Relaxed structures: CaAgAuGeS4

In CaAgAuGeS4, every Ag atom was replaced by Na or Cu. Each began in the structure of CaAgAuGeS4, and the atoms and the lattice relaxed within its symmetry.

CaAgAuGeS4 (C2), relaxed in r2SCAN (GPAW):
{"group": "C2", "cell": {"a": 9.822, "b": 7.062, "c": 6.636, "beta": 126.64}, "sites": [["Ag", "2a", 0, 0.2899, 0], ["Au", "2a", 0, 0.7015, 0], ["Ca", "2b", 0, 0.9997, 0.5], ["Ge", "2b", 0, 0.5007, 0.5], ["S", "4c", 0.1572, 0.6912, 0.8407], ["S", "4c", 0.1631, 0.3129, 0.4598]]}

CaNaAuGeS4 (C2), relaxed in r2SCAN (GPAW):
{"group": "C2", "cell": {"a": 9.379, "b": 7.068, "c": 6.988, "beta": 125.37}, "sites": [["Au", "2a", 0, 0.6949, 0], ["Ca", "2b", 0, 0.0012, 0.5], ["Ge", "2b", 0, 0.504, 0.5], ["Na", "2a", 0, 0.2731, 0], ["S", "4c", 0.1491, 0.6938, 0.8254], ["S", "4c", 0.1775, 0.3195, 0.4795]]}

CaCuAuGeS4 (C2), unstable to distortion according to a learned potential, relaxed in r2SCAN (GPAW) (doubtful: it relaxed to a cell whose proportions differ from the given one's by over 8%):
{"group": "C2", "cell": {"a": 9.832, "b": 7.14, "c": 6.396, "beta": 128.47}, "sites": [["Au", "2a", 0, 0.6967, 0], ["Ca", "2b", 0, 0.9978, 0.5], ["Cu", "2a", 0, 0.3126, 0], ["Ge", "2b", 0, 0.4974, 0.5], ["S", "4c", 0.1528, 0.3114, 0.4352], ["S", "4c", 0.1702, 0.6863, 0.8587]]}

CaNaAuGeS4 (C2), held on the lattice of CaAgAuGeS4, relaxed in PBEsol (GPAW):
{"group": "C2", "cell": {"a": 9.556, "b": 7.036, "c": 6.592, "beta": 127.54}, "sites": [["Au", "2a", 0, 0.706, 0], ["Ca", "2b", 0, 0.0015, 0.5], ["Ge", "2b", 0, 0.5007, 0.5], ["Na", "2a", 0, 0.2748, 0], ["S", "4c", 0.1635, 0.6922, 0.8481], ["S", "4c", 0.1843, 0.3163, 0.4977]]}

CaNaAuGeS4 (C2), held on the lattice of CaAgAuGeS4, relaxed in r2SCAN (GPAW):
{"group": "C2", "cell": {"a": 9.821, "b": 7.061, "c": 6.635, "beta": 126.62}, "sites": [["Au", "2a", 0, 0.7047, 0], ["Ca", "2b", 0, 0.0026, 0.5], ["Ge", "2b", 0, 0.5011, 0.5], ["Na", "2a", 0, 0.2702, 0], ["S", "4c", 0.1565, 0.6928, 0.8412], ["S", "4c", 0.1749, 0.3179, 0.489]]}
